Relaxed structures from a DFT study of an adatom of Li on free-standing monolayer 2H-WS2

They can include metastable forms and reference structures, such as a clean host or a free molecule. Learned potentials proposed many of the starting structures, and made any amorphous part.

A slab (LiS72W36, net moment 1 μB), relaxed in rev-vdW-DF2:
109
Lattice="19.0394 0 0 -9.5197 16.4886 0 0 0 19" pbc="T T F"
S 0 1.831 7.2
S 3.177 1.834 7.177
S 6.348 1.835 7.179
S 9.52 1.833 7.171
S 12.692 1.835 7.179
S 15.862 1.835 7.177
S -1.588 4.576 7.185
S 1.588 4.576 7.185
S 4.763 4.58 7.179
S 7.934 4.58 7.172
S 11.106 4.581 7.172
S 14.276 4.58 7.179
S -3.173 7.329 7.175
S 0 7.327 7.174
S 3.173 7.329 7.175
S 6.347 7.328 7.171
S 9.52 7.328 7.172
S 12.692 7.328 7.171
S -4.759 10.076 7.175
S -1.587 10.076 7.173
S 1.587 10.076 7.173
S 4.759 10.076 7.175
S 7.935 10.074 7.179
S 11.105 10.074 7.179
S -6.351 12.826 7.185
S -3.174 12.825 7.174
S 0 12.825 7.173
S 3.174 12.825 7.174
S 6.351 12.826 7.185
S 9.52 12.82 7.177
S -7.934 15.573 7.2
S -4.763 15.576 7.185
S -1.586 15.572 7.175
S 1.586 15.572 7.175
S 4.763 15.576 7.185
S 7.934 15.573 7.2
W 9.52 0.005 8.748
W 7.94 2.751 8.749
W 11.099 2.751 8.749
W 6.353 5.501 8.749
W 9.52 5.496 8.748
W 12.687 5.501 8.749
W -1.583 8.245 8.749
W 1.583 8.245 8.749
W 4.764 8.242 8.748
W 7.932 8.237 8.749
W 11.108 8.236 8.749
W 14.275 8.242 8.748
W -3.171 10.995 8.749
W 0 10.992 8.747
W 3.171 10.995 8.749
W -1.587 13.737 8.749
W 1.587 13.737 8.749
W 0 0 8.769
W 3.182 0.02 8.762
W 6.351 0.001 8.752
W 12.688 0.001 8.752
W 15.858 0.02 8.762
W 1.608 2.745 8.762
W 4.759 2.748 8.756
W 14.28 2.748 8.756
W 17.431 2.746 8.762
W -3.177 5.5 8.752
W 0 5.502 8.755
W 3.176 5.5 8.752
W -6.345 10.988 8.752
W 6.345 10.988 8.752
W 9.52 10.993 8.756
W -4.755 13.738 8.755
W 4.755 13.738 8.755
W 7.946 13.723 8.762
W 11.093 13.723 8.762
S 3.189 1.841 10.344
S 6.356 1.835 10.325
S 9.52 1.833 10.326
S 12.684 1.835 10.325
S 15.851 1.841 10.344
S 0 1.866 10.337
S -1.592 4.59 10.327
S 1.592 4.589 10.327
S 4.767 4.587 10.325
S 7.935 4.581 10.324
S 11.104 4.582 10.324
S 14.272 4.587 10.325
S -3.174 7.333 10.323
S 0 7.334 10.327
S 3.174 7.333 10.323
S 6.347 7.328 10.326
S 9.52 7.326 10.324
S 12.692 7.328 10.326
S -4.756 10.074 10.323
S -1.586 10.077 10.323
S 1.586 10.077 10.323
S 4.756 10.074 10.323
S 7.931 10.067 10.325
S 11.108 10.067 10.325
S -6.341 12.815 10.327
S -3.169 12.822 10.327
S 0 12.824 10.323
S 3.169 12.822 10.327
S 6.341 12.815 10.327
S 9.52 12.807 10.344
S -7.904 15.556 10.337
S -4.749 15.573 10.327
S -1.582 15.571 10.323
S 1.582 15.571 10.323
S 4.749 15.573 10.327
S 7.904 15.556 10.337
Li 0.001 0.002 11.829

A slab (LiS162W81, net moment 1 μB), relaxed in r2SCAN+rVV10:
244
Lattice="28.5298 0 0 -14.2649 24.7075 0 0 0 19" pbc="T T F"
S 0 1.833 7.218
S 3.175 1.833 7.198
S 6.342 1.832 7.191
S 9.511 1.832 7.181
S 12.68 1.831 7.176
S 15.85 1.831 7.176
S 19.019 1.831 7.18
S 22.188 1.832 7.191
S 25.355 1.833 7.198
S -1.588 4.574 7.197
S 1.588 4.574 7.197
S 4.757 4.577 7.191
S 7.927 4.576 7.181
S 11.096 4.576 7.177
S 14.265 4.576 7.175
S 17.434 4.576 7.177
S 20.603 4.576 7.181
S 23.772 4.577 7.191
S -3.171 7.321 7.184
S 0 7.319 7.188
S 3.171 7.321 7.184
S 6.342 7.321 7.181
S 9.511 7.321 7.177
S 12.68 7.321 7.175
S 15.85 7.321 7.175
S 19.019 7.321 7.177
S 22.188 7.321 7.181
S -4.756 10.066 7.178
S -1.586 10.065 7.179
S 1.586 10.065 7.179
S 4.756 10.066 7.178
S 7.926 10.066 7.176
S 11.096 10.066 7.175
S 14.265 10.066 7.175
S 17.434 10.066 7.175
S 20.604 10.066 7.176
S -6.341 12.811 7.176
S -3.17 12.811 7.176
S 0 12.811 7.176
S 3.17 12.811 7.176
S 6.341 12.811 7.176
S 9.51 12.811 7.176
S 12.68 12.81 7.177
S 15.85 12.81 7.177
S 19.02 12.811 7.176
S -7.925 15.556 7.178
S -4.755 15.557 7.176
S -1.585 15.556 7.174
S 1.585 15.556 7.174
S 4.755 15.557 7.176
S 7.925 15.556 7.178
S 11.095 15.555 7.18
S 14.265 15.555 7.181
S 17.435 15.555 7.18
S -9.51 18.301 7.184
S -6.341 18.302 7.179
S -3.17 18.302 7.176
S 0 18.302 7.174
S 3.17 18.302 7.176
S 6.341 18.302 7.179
S 9.51 18.301 7.184
S 12.68 18.299 7.191
S 15.849 18.299 7.191
S -11.098 21.045 7.197
S -7.926 21.048 7.188
S -4.756 21.048 7.179
S -1.585 21.047 7.176
S 1.585 21.047 7.176
S 4.756 21.048 7.179
S 7.926 21.048 7.188
S 11.098 21.045 7.197
S 14.265 21.041 7.198
S -12.677 23.791 7.218
S -9.51 23.796 7.197
S -6.339 23.793 7.184
S -3.169 23.793 7.178
S 0 23.793 7.176
S 3.169 23.793 7.178
S 6.339 23.793 7.184
S 9.51 23.796 7.197
S 12.677 23.791 7.218
W 9.514 0.002 8.742
W 12.681 0.001 8.738
W 15.849 0.001 8.738
W 19.016 0.001 8.743
W 7.932 2.749 8.746
W 11.098 2.747 8.74
W 14.265 2.746 8.738
W 17.432 2.747 8.74
W 20.598 2.749 8.746
W 6.346 5.495 8.746
W 9.513 5.492 8.74
W 12.681 5.492 8.737
W 15.849 5.492 8.737
W 19.017 5.492 8.74
W 22.183 5.495 8.746
W -4.759 8.238 8.742
W -1.587 8.239 8.745
W 1.587 8.239 8.745
W 4.759 8.238 8.742
W 7.927 8.238 8.74
W 11.097 8.236 8.737
W 14.265 8.236 8.737
W 17.433 8.236 8.737
W 20.602 8.238 8.74
W -6.341 10.982 8.738
W -3.17 10.983 8.739
W 0 10.982 8.739
W 3.17 10.983 8.739
W 6.341 10.982 8.738
W 9.511 10.981 8.738
W 12.68 10.979 8.737
W 15.849 10.979 8.737
W 19.019 10.981 8.738
W -7.925 13.725 8.738
W -4.755 13.726 8.737
W -1.585 13.727 8.737
W 1.585 13.727 8.737
W 4.755 13.726 8.737
W 7.925 13.725 8.738
W 11.095 13.723 8.74
W 14.265 13.723 8.74
W 17.435 13.723 8.74
W -9.509 16.468 8.743
W -6.339 16.47 8.739
W -3.17 16.471 8.737
W 0 16.472 8.736
W 3.17 16.471 8.737
W 6.339 16.47 8.739
W 9.509 16.468 8.743
W 12.68 16.464 8.746
W 15.85 16.464 8.746
W -7.923 19.214 8.745
W -4.754 19.216 8.74
W -1.584 19.217 8.737
W 1.584 19.217 8.737
W 4.754 19.216 8.74
W 7.923 19.214 8.745
W -6.336 21.962 8.745
W -3.168 21.962 8.739
W 0 21.962 8.737
W 3.168 21.962 8.739
W 6.336 21.962 8.745
W 0 0 8.768
W 3.185 0.014 8.765
W 6.348 0 8.752
W 22.182 0 8.752
W 25.344 0.014 8.765
W 4.761 2.749 8.757
W 23.769 2.749 8.757
W 1.605 2.751 8.765
W 26.925 2.752 8.765
W -3.174 5.497 8.752
W 0 5.494 8.755
W 3.174 5.497 8.752
W -11.092 19.21 8.752
W 11.091 19.21 8.752
W 14.265 19.21 8.757
W 12.684 21.942 8.765
W 15.845 21.942 8.765
W -9.507 21.961 8.755
W 9.507 21.961 8.755
S 3.188 1.84 10.328
S 6.354 1.833 10.312
S 9.518 1.832 10.304
S 12.682 1.831 10.3
S 15.848 1.831 10.3
S 19.012 1.832 10.305
S 22.176 1.833 10.312
S 25.342 1.84 10.328
S 0 1.863 10.323
S -1.593 4.59 10.317
S 1.592 4.59 10.317
S 4.764 4.586 10.312
S 7.932 4.58 10.306
S 11.099 4.577 10.301
S 14.265 4.577 10.299
S 17.431 4.577 10.301
S 20.597 4.58 10.306
S 23.765 4.586 10.312
S -3.174 7.33 10.308
S 0 7.33 10.309
S 3.174 7.33 10.308
S 6.345 7.326 10.304
S 9.513 7.324 10.301
S 12.681 7.321 10.299
S 15.849 7.321 10.299
S 19.016 7.324 10.301
S 22.184 7.326 10.304
S -4.757 10.071 10.302
S -1.586 10.071 10.303
S 1.586 10.071 10.303
S 4.757 10.071 10.302
S 7.926 10.068 10.3
S 11.096 10.065 10.299
S 14.265 10.065 10.299
S 17.434 10.065 10.299
S 20.603 10.068 10.3
S -6.34 12.811 10.3
S -3.17 12.813 10.3
S 0 12.814 10.299
S 3.17 12.813 10.3
S 6.34 12.811 10.3
S 9.509 12.809 10.3
S 12.679 12.807 10.301
S 15.851 12.807 10.301
S 19.021 12.809 10.3
S 11.092 15.549 10.305
S 14.265 15.548 10.306
S 17.437 15.549 10.305
S -7.922 15.553 10.302
S -4.753 15.556 10.3
S -1.585 15.557 10.298
S 1.585 15.557 10.298
S 4.753 15.556 10.3
S 7.922 15.553 10.302
S -9.504 18.294 10.308
S -6.336 18.298 10.303
S -3.168 18.301 10.299
S 0 18.301 10.298
S 3.168 18.301 10.299
S 6.336 18.298 10.303
S 9.504 18.294 10.308
S 12.676 18.288 10.312
S 15.854 18.288 10.312
S -11.086 21.033 10.317
S -7.917 21.042 10.309
S -4.75 21.045 10.303
S -1.583 21.046 10.3
S 1.583 21.046 10.3
S 4.75 21.046 10.303
S 7.917 21.042 10.309
S 11.086 21.033 10.317
S 14.265 21.027 10.328
S -12.652 23.776 10.323
S -9.493 23.791 10.317
S -6.33 23.791 10.308
S -3.165 23.792 10.302
S 0 23.792 10.3
S 3.165 23.792 10.302
S 6.33 23.791 10.308
S 9.493 23.791 10.317
S 12.652 23.776 10.323
Li 0.001 0 11.826
